Relaxed structures from a DFT study of interstitial H at the 30° Shockley partial in Ge (Fd-3m)

They can include metastable forms and reference structures, such as a clean host or a free molecule. Learned potentials proposed many of the starting structures, and made any amorphous part.

The defect in the perfect supercell (Ge576H, charge -1), relaxed in r2SCAN:
577
Lattice="20.8635 -19.6703 0 20.8635 19.6703 0 0 0 16.0607" pbc="T T T"
Ge 20.868 -17.211 -0.001
Ge 23.185 -16.393 -0.001
Ge 16.228 -13.937 -0.002
Ge 23.186 -13.934 -0.001
Ge 18.546 -13.118 -0.001
Ge 25.505 -13.118 -0.001
Ge 11.591 -10.658 -0.001
Ge 18.546 -10.659 -0.002
Ge 25.51 -10.658 -0.001
Ge 13.909 -9.838 -0.001
Ge 20.863 -9.839 -0.002
Ge 27.829 -9.84 -0.001
H 32.455 -8.431 -0.002
Ge 13.909 -7.38 -0.001
Ge 20.865 -7.381 -0.002
Ge 9.273 -6.559 -0.001
Ge 16.227 -6.56 -0.001
Ge 23.183 -6.561 -0.002
Ge 30.142 -6.569 -0.002
Ge 9.273 -4.1 -0.001
Ge 16.227 -4.102 -0.001
Ge 23.183 -4.102 -0.002
Ge 30.133 -4.11 -0.002
Ge 37.106 -4.086 -0.001
Ge 4.635 -3.282 -0.001
Ge 11.591 -3.279 -0.001
Ge 18.545 -3.282 -0.001
Ge 25.501 -3.283 -0.002
Ge 32.454 -3.289 -0.001
Ge 4.638 -0.824 -0.001
Ge 11.591 -0.82 -0.001
Ge 18.544 -0.823 -0.001
Ge 25.499 -0.824 -0.002
Ge 32.454 -0.83 -0.002
Ge 39.416 -0.815 -0.001
Ge 0.005 0.002 -0.001
Ge 6.954 -0.001 -0.001
Ge 13.909 0.003 -0.001
Ge 20.862 -0.003 -0.001
Ge 27.817 -0.001 -0.002
Ge 34.771 -0.005 -0.001
Ge 6.963 2.457 -0.001
Ge 13.901 2.461 -0.001
Ge 20.861 2.456 -0.001
Ge 27.816 2.457 -0.001
Ge 34.772 2.453 -0.002
Ge 9.275 3.296 -0.001
Ge 16.221 3.277 -0.001
Ge 23.179 3.276 -0.001
Ge 30.135 3.275 -0.001
Ge 37.09 3.274 -0.001
Ge 16.219 5.736 -0.001
Ge 23.179 5.734 -0.001
Ge 30.136 5.734 -0.001
Ge 9.35 5.754 -0.001
Ge 18.538 6.552 -0.001
Ge 25.498 6.555 -0.001
Ge 32.454 6.554 -0.001
Ge 11.591 6.811 0
Ge 18.544 9.011 -0.001
Ge 25.5 9.013 -0.001
Ge 14.011 9.84 -0.001
Ge 20.862 9.831 -0.001
Ge 27.817 9.833 -0.001
Ge 13.937 12.296 -0.001
Ge 20.863 12.29 -0.001
Ge 27.818 12.291 -0.001
Ge 16.239 13.135 -0.001
Ge 23.18 13.11 -0.001
Ge 23.182 15.568 -0.001
Ge 18.554 16.401 -0.001
Ge 12.712 5.753 1.94
Ge 19.705 -16.395 2.006
Ge 19.706 -13.937 2.006
Ge 26.665 -13.941 2.005
Ge 15.068 -13.117 2.006
Ge 22.024 -13.117 2.006
Ge 15.068 -10.659 2.006
Ge 22.025 -10.659 2.005
Ge 28.955 -10.682 2.021
Ge 10.431 -9.838 2.006
Ge 17.386 -9.839 2.006
Ge 24.343 -9.84 2.004
Ge 10.432 -7.379 2.006
Ge 17.387 -7.381 2.006
Ge 24.342 -7.381 2.007
Ge 31.281 -7.375 2.028
Ge 12.75 -6.559 2.006
Ge 19.705 -6.561 2.006
Ge 26.661 -6.563 2.007
Ge 33.61 -6.571 2.001
Ge 5.797 -4.101 2.006
Ge 12.75 -4.101 2.006
Ge 19.704 -4.102 2.006
Ge 26.66 -4.103 2.006
Ge 33.614 -4.111 2.008
Ge 8.114 -3.279 2.007
Ge 15.068 -3.28 2.006
Ge 22.023 -3.282 2.006
Ge 28.978 -3.28 2.006
Ge 35.93 -3.282 2.005
Ge 1.16 -0.823 2.007
Ge 8.116 -0.821 2.006
Ge 15.066 -0.822 2.006
Ge 22.022 -0.823 2.006
Ge 28.976 -0.823 2.006
Ge 35.931 -0.824 2.007
Ge 3.477 -0.004 2.006
Ge 10.433 0.003 2.006
Ge 17.385 -0.002 2.006
Ge 24.34 -0.003 2.006
Ge 31.295 -0.005 2.005
Ge 38.25 -0.003 2.006
Ge 3.479 2.454 2.006
Ge 10.436 2.461 2.001
Ge 17.382 2.456 2.006
Ge 24.339 2.456 2.006
Ge 31.295 2.454 2.006
Ge 38.251 2.455 2.006
Ge 5.795 3.272 2.005
Ge 12.75 3.295 2.006
Ge 19.701 3.276 2.006
Ge 26.657 3.277 2.006
Ge 33.613 3.275 2.006
Ge 19.701 5.735 2.006
Ge 26.657 5.735 2.006
Ge 33.613 5.733 2.006
Ge 8.121 6.532 1.986
Ge 15.047 6.532 2.011
Ge 22.019 6.554 2.007
Ge 28.976 6.554 2.006
Ge 15.092 8.988 2.018
Ge 22.023 9.012 2.006
Ge 28.977 9.012 2.006
Ge 17.396 9.831 2.014
Ge 24.34 9.833 2.006
Ge 17.389 12.293 2.003
Ge 24.341 12.291 2.007
Ge 19.706 13.109 2.009
Ge 26.659 13.111 2.007
Ge 19.706 15.568 2.007
Ge 22.023 16.388 2.007
Ge 31.244 -9.83 2.093
Ge 20.865 -17.215 4.014
Ge 23.183 -16.395 4.014
Ge 16.228 -13.937 4.014
Ge 23.185 -13.936 4.014
Ge 18.546 -13.118 4.014
Ge 25.503 -13.117 4.011
Ge 11.591 -10.658 4.013
Ge 18.546 -10.659 4.013
Ge 25.492 -10.657 4.019
Ge 13.908 -9.838 4.013
Ge 20.864 -9.839 4.013
Ge 27.806 -9.838 4.019
Ge 13.909 -7.38 4.013
Ge 20.863 -7.381 4.014
Ge 27.819 -7.376 4.018
Ge 9.273 -6.559 4.014
Ge 16.227 -6.561 4.013
Ge 23.181 -6.561 4.013
Ge 30.13 -6.534 4.021
Ge 9.274 -4.101 4.014
Ge 16.227 -4.102 4.013
Ge 23.182 -4.102 4.013
Ge 30.127 -4.085 4.026
Ge 37.089 -4.104 4.012
Ge 4.637 -3.28 4.015
Ge 11.591 -3.28 4.014
Ge 18.545 -3.282 4.013
Ge 25.5 -3.282 4.013
Ge 32.452 -3.282 4.013
Ge 4.639 -0.822 4.014
Ge 11.592 -0.821 4.013
Ge 18.544 -0.823 4.013
Ge 25.499 -0.823 4.013
Ge 32.454 -0.824 4.014
Ge 39.409 -0.824 4.014
Ge 0 -0.004 4.014
Ge 6.956 -0.001 4.014
Ge 13.91 -0.002 4.015
Ge 20.862 -0.003 4.013
Ge 27.817 -0.001 4.013
Ge 34.772 -0.003 4.014
Ge 6.959 2.457 4.013
Ge 13.905 2.456 4.008
Ge 20.861 2.456 4.013
Ge 27.816 2.457 4.013
Ge 34.772 2.455 4.014
Ge 9.277 3.278 4.011
Ge 16.225 3.271 4.017
Ge 23.179 3.276 4.013
Ge 30.135 3.275 4.013
Ge 37.09 3.275 4.014
Ge 9.277 5.737 4.008
Ge 16.222 5.729 4.012
Ge 23.18 5.734 4.014
Ge 30.136 5.734 4.013
Ge 11.606 6.532 3.998
Ge 18.54 6.553 4.014
Ge 25.497 6.555 4.013
Ge 32.454 6.553 4.013
Ge 11.588 8.987 4.036
Ge 18.554 9.013 4.018
Ge 25.499 9.013 4.014
Ge 13.904 9.829 4.006
Ge 20.869 9.832 4.018
Ge 27.818 9.833 4.014
Ge 13.906 12.291 4.011
Ge 20.867 12.29 4.016
Ge 27.819 12.291 4.014
Ge 16.226 13.106 4.012
Ge 23.183 13.111 4.016
Ge 23.183 15.569 4.015
Ge 18.544 16.387 4.014
Ge 19.704 -16.396 6.021
Ge 19.705 -13.938 6.021
Ge 26.662 -13.935 6.021
Ge 15.067 -13.117 6.021
Ge 22.023 -13.118 6.021
Ge 15.067 -10.659 6.021
Ge 22.018 -10.659 6.023
Ge 28.976 -10.658 6.021
Ge 10.432 -9.838 6.021
Ge 17.385 -9.839 6.02
Ge 24.334 -9.839 6.025
Ge 10.432 -7.38 6.021
Ge 17.385 -7.381 6.021
Ge 24.337 -7.38 6.023
Ge 31.289 -7.377 6.019
Ge 12.75 -6.56 6.021
Ge 19.703 -6.561 6.021
Ge 26.655 -6.561 6.022
Ge 33.61 -6.564 6.021
Ge 5.797 -4.101 6.022
Ge 12.75 -4.102 6.021
Ge 19.704 -4.103 6.021
Ge 26.657 -4.101 6.022
Ge 33.61 -4.104 6.02
Ge 8.115 -3.28 6.022
Ge 15.069 -3.284 6.022
Ge 22.021 -3.282 6.02
Ge 28.971 -3.268 6.028
Ge 35.929 -3.285 6.02
Ge 1.16 -0.823 6.022
Ge 8.116 -0.822 6.022
Ge 15.068 -0.826 6.021
Ge 22.021 -0.823 6.021
Ge 28.972 -0.813 6.026
Ge 35.93 -0.826 6.021
Ge 3.478 -0.003 6.021
Ge 10.434 -0.001 6.022
Ge 17.386 -0.005 6.023
Ge 24.339 -0.003 6.021
Ge 31.294 -0.002 6.021
Ge 38.248 -0.005 6.021
Ge 3.48 2.456 6.021
Ge 10.433 2.457 6.02
Ge 17.385 2.453 6.022
Ge 24.339 2.456 6.021
Ge 31.294 2.456 6.021
Ge 38.249 2.454 6.021
Ge 5.798 3.276 6.021
Ge 12.754 3.272 6.022
Ge 19.703 3.275 6.022
Ge 26.656 3.279 6.02
Ge 33.612 3.275 6.021
Ge 12.748 5.729 6.019
Ge 19.702 5.734 6.021
Ge 26.657 5.737 6.021
Ge 33.613 5.734 6.021
Ge 8.118 6.553 6.018
Ge 15.066 6.551 6.02
Ge 22.021 6.553 6.022
Ge 28.976 6.554 6.021
Ge 15.063 9.011 6.016
Ge 22.026 9.012 6.024
Ge 28.978 9.012 6.021
Ge 10.432 9.832 6.027
Ge 17.383 9.83 6.021
Ge 24.343 9.833 6.024
Ge 17.385 12.289 6.021
Ge 24.343 12.291 6.023
Ge 19.703 13.109 6.022
Ge 26.66 13.111 6.022
Ge 19.704 15.568 6.021
Ge 22.022 16.389 6.022
Ge 20.865 -17.215 8.029
Ge 23.183 -16.395 8.029
Ge 16.227 -13.938 8.029
Ge 23.184 -13.936 8.029
Ge 18.544 -13.118 8.029
Ge 25.502 -13.117 8.029
Ge 11.591 -10.658 8.029
Ge 18.541 -10.659 8.029
Ge 25.499 -10.658 8.029
Ge 13.909 -9.839 8.029
Ge 20.857 -9.839 8.029
Ge 27.818 -9.839 8.029
Ge 13.909 -7.38 8.029
Ge 20.86 -7.381 8.029
Ge 27.817 -7.379 8.029
Ge 9.274 -6.559 8.029
Ge 16.227 -6.562 8.029
Ge 23.177 -6.559 8.029
Ge 30.137 -6.561 8.029
Ge 9.274 -4.101 8.03
Ge 16.228 -4.105 8.029
Ge 23.179 -4.101 8.029
Ge 30.133 -4.101 8.029
Ge 37.088 -4.104 8.029
Ge 4.637 -3.281 8.029
Ge 11.592 -3.281 8.029
Ge 18.546 -3.284 8.029
Ge 25.496 -3.28 8.029
Ge 32.453 -3.283 8.029
Ge 4.638 -0.822 8.029
Ge 11.592 -0.823 8.029
Ge 18.545 -0.826 8.029
Ge 25.497 -0.821 8.029
Ge 32.452 -0.824 8.029
Ge 39.409 -0.824 8.029
Ge 6.956 -0.001 8.029
Ge 13.912 -0.007 8.029
Ge 20.863 -0.003 8.029
Ge 27.812 0.009 8.029
Ge 34.771 -0.005 8.029
Ge 6.957 2.458 8.029
Ge 13.91 2.451 8.029
Ge 20.862 2.455 8.029
Ge 27.814 2.464 8.029
Ge 34.772 2.454 8.029
Ge 9.276 3.277 8.029
Ge 16.227 3.275 8.029
Ge 23.18 3.275 8.029
Ge 30.134 3.277 8.029
Ge 37.089 3.274 8.029
Ge 9.274 5.736 8.029
Ge 16.224 5.734 8.029
Ge 23.181 5.734 8.029
Ge 30.135 5.735 8.029
Ge 11.594 6.553 8.029
Ge 18.543 6.553 8.029
Ge 25.499 6.555 8.029
Ge 32.454 6.554 8.029
Ge 11.588 9.014 8.029
Ge 18.542 9.012 8.029
Ge 25.503 9.013 8.029
Ge 13.909 9.829 8.029
Ge 20.861 9.831 8.029
Ge 27.82 9.832 8.029
Ge 13.905 12.288 8.029
Ge 20.864 12.29 8.029
Ge 27.82 12.291 8.029
Ge 16.225 13.108 8.029
Ge 23.182 13.111 8.029
Ge 23.182 15.569 8.029
Ge 18.543 16.387 8.029
Ge 20.863 19.667 8.029
Ge 19.704 -16.396 10.037
Ge 19.705 -13.937 10.036
Ge 26.662 -13.935 10.037
Ge 15.067 -13.117 10.037
Ge 22.023 -13.118 10.037
Ge 15.067 -10.659 10.037
Ge 22.018 -10.659 10.034
Ge 28.977 -10.658 10.037
Ge 10.432 -9.838 10.037
Ge 17.385 -9.84 10.038
Ge 24.334 -9.839 10.033
Ge 10.432 -7.38 10.037
Ge 17.386 -7.381 10.037
Ge 24.337 -7.38 10.034
Ge 31.289 -7.376 10.039
Ge 12.75 -6.56 10.037
Ge 19.703 -6.561 10.037
Ge 26.655 -6.561 10.035
Ge 33.61 -6.564 10.038
Ge 5.797 -4.101 10.037
Ge 12.75 -4.102 10.037
Ge 19.704 -4.103 10.037
Ge 26.657 -4.101 10.035
Ge 33.61 -4.105 10.038
Ge 8.115 -3.28 10.037
Ge 15.069 -3.284 10.037
Ge 22.021 -3.282 10.037
Ge 28.971 -3.268 10.029
Ge 35.929 -3.284 10.038
Ge 1.16 -0.823 10.037
Ge 8.116 -0.822 10.037
Ge 15.068 -0.826 10.038
Ge 22.021 -0.823 10.037
Ge 28.972 -0.813 10.032
Ge 35.93 -0.826 10.037
Ge 3.478 -0.002 10.037
Ge 10.434 -0.001 10.037
Ge 17.386 -0.005 10.036
Ge 24.339 -0.002 10.037
Ge 31.294 -0.002 10.036
Ge 38.248 -0.005 10.037
Ge 3.48 2.456 10.037
Ge 10.433 2.457 10.039
Ge 17.385 2.453 10.037
Ge 24.339 2.456 10.037
Ge 31.294 2.456 10.036
Ge 38.249 2.454 10.036
Ge 5.798 3.276 10.038
Ge 12.754 3.272 10.036
Ge 19.703 3.275 10.037
Ge 26.656 3.279 10.038
Ge 33.612 3.275 10.036
Ge 12.748 5.729 10.04
Ge 19.702 5.734 10.038
Ge 26.657 5.737 10.038
Ge 33.613 5.734 10.037
Ge 8.118 6.553 10.04
Ge 15.066 6.551 10.039
Ge 22.021 6.553 10.037
Ge 28.976 6.554 10.037
Ge 15.063 9.011 10.043
Ge 22.026 9.012 10.034
Ge 28.978 9.012 10.037
Ge 10.432 9.832 10.031
Ge 17.383 9.83 10.038
Ge 24.342 9.833 10.035
Ge 17.385 12.289 10.038
Ge 24.343 12.291 10.036
Ge 19.703 13.109 10.037
Ge 26.66 13.111 10.036
Ge 19.704 15.568 10.037
Ge 22.022 16.389 10.037
Ge 20.865 -17.215 12.044
Ge 23.183 -16.395 12.045
Ge 16.227 -13.937 12.044
Ge 23.185 -13.936 12.044
Ge 18.546 -13.117 12.044
Ge 25.503 -13.117 12.047
Ge 11.591 -10.658 12.045
Ge 18.546 -10.659 12.045
Ge 25.492 -10.657 12.038
Ge 13.908 -9.838 12.045
Ge 20.864 -9.839 12.045
Ge 27.806 -9.838 12.039
Ge 13.909 -7.38 12.045
Ge 20.863 -7.381 12.044
Ge 27.819 -7.376 12.039
Ge 9.273 -6.559 12.045
Ge 16.227 -6.561 12.045
Ge 23.181 -6.561 12.044
Ge 30.13 -6.534 12.037
Ge 9.274 -4.101 12.045
Ge 16.227 -4.103 12.045
Ge 23.182 -4.102 12.044
Ge 30.127 -4.085 12.031
Ge 37.089 -4.104 12.046
Ge 4.637 -3.28 12.044
Ge 11.591 -3.28 12.044
Ge 18.545 -3.282 12.045
Ge 25.5 -3.282 12.045
Ge 32.452 -3.281 12.045
Ge 4.639 -0.822 12.044
Ge 11.591 -0.821 12.046
Ge 18.544 -0.823 12.045
Ge 25.499 -0.823 12.044
Ge 32.453 -0.824 12.043
Ge 39.409 -0.824 12.044
Ge 0 -0.004 12.044
Ge 6.956 -0.001 12.045
Ge 13.91 -0.001 12.044
Ge 20.862 -0.003 12.045
Ge 27.817 -0.001 12.044
Ge 34.771 -0.003 12.044
Ge 6.958 2.457 12.046
Ge 20.861 2.456 12.045
Ge 27.816 2.457 12.045
Ge 34.772 2.455 12.044
Ge 9.276 3.278 12.048
Ge 16.225 3.272 12.042
Ge 23.179 3.276 12.045
Ge 30.135 3.275 12.045
Ge 37.09 3.275 12.044
Ge 9.277 5.737 12.05
Ge 16.223 5.729 12.047
Ge 23.18 5.734 12.045
Ge 30.136 5.734 12.045
Ge 18.541 6.553 12.045
Ge 25.497 6.556 12.045
Ge 32.454 6.553 12.044
Ge 11.588 8.988 12.022
Ge 18.554 9.013 12.04
Ge 25.499 9.014 12.045
Ge 20.869 9.832 12.041
Ge 27.817 9.833 12.044
Ge 13.906 12.291 12.047
Ge 20.867 12.291 12.043
Ge 27.819 12.291 12.045
Ge 16.226 13.107 12.047
Ge 23.183 13.111 12.043
Ge 23.183 15.569 12.044
Ge 18.544 16.387 12.045
Ge 13.905 2.457 12.051
Ge 11.606 6.532 12.06
Ge 13.904 9.829 12.053
Ge 28.955 -10.682 14.036
Ge 31.243 -9.83 13.965
Ge 31.281 -7.375 14.03
Ge 33.614 -4.111 14.05
Ge 15.047 6.532 14.048
Ge 15.091 8.988 14.041
Ge 17.395 9.831 14.045
Ge 19.706 13.109 14.05
Ge 19.705 -16.395 14.052
Ge 19.706 -13.937 14.051
Ge 26.665 -13.941 14.053
Ge 15.068 -13.117 14.052
Ge 22.024 -13.117 14.052
Ge 15.068 -10.659 14.052
Ge 22.025 -10.659 14.052
Ge 10.431 -9.838 14.052
Ge 17.386 -9.839 14.052
Ge 24.343 -9.84 14.054
Ge 10.432 -7.379 14.052
Ge 17.387 -7.381 14.052
Ge 24.342 -7.381 14.051
Ge 12.75 -6.559 14.052
Ge 19.704 -6.561 14.052
Ge 26.661 -6.563 14.05
Ge 33.61 -6.57 14.057
Ge 5.796 -4.101 14.052
Ge 12.75 -4.101 14.052
Ge 19.704 -4.102 14.052
Ge 26.66 -4.103 14.051
Ge 8.114 -3.279 14.052
Ge 15.068 -3.281 14.052
Ge 22.023 -3.282 14.052
Ge 28.978 -3.28 14.051
Ge 35.93 -3.282 14.054
Ge 1.16 -0.823 14.052
Ge 8.116 -0.821 14.053
Ge 15.066 -0.822 14.053
Ge 22.021 -0.823 14.052
Ge 28.975 -0.823 14.052
Ge 35.931 -0.824 14.051
Ge 3.477 -0.004 14.052
Ge 10.433 0.003 14.052
Ge 17.385 -0.002 14.052
Ge 24.34 -0.003 14.052
Ge 31.295 -0.005 14.053
Ge 38.249 -0.003 14.052
Ge 3.479 2.454 14.052
Ge 10.436 2.461 14.058
Ge 17.382 2.456 14.053
Ge 24.339 2.456 14.052
Ge 31.295 2.454 14.052
Ge 38.25 2.455 14.051
Ge 5.795 3.272 14.054
Ge 12.749 3.296 14.053
Ge 19.701 3.276 14.052
Ge 26.657 3.277 14.052
Ge 33.613 3.275 14.052
Ge 19.701 5.735 14.053
Ge 26.657 5.735 14.052
Ge 33.613 5.733 14.052
Ge 12.711 5.754 14.119
Ge 8.121 6.533 14.072
Ge 22.019 6.554 14.052
Ge 28.976 6.554 14.052
Ge 22.023 9.012 14.052
Ge 28.977 9.012 14.052
Ge 24.34 9.833 14.052
Ge 17.389 12.293 14.056
Ge 24.341 12.291 14.052
Ge 26.659 13.111 14.052
Ge 19.706 15.569 14.052
Ge 22.023 16.388 14.051
Ge 27.822 -7.379 16.059
Ge 11.59 9.58 16.059
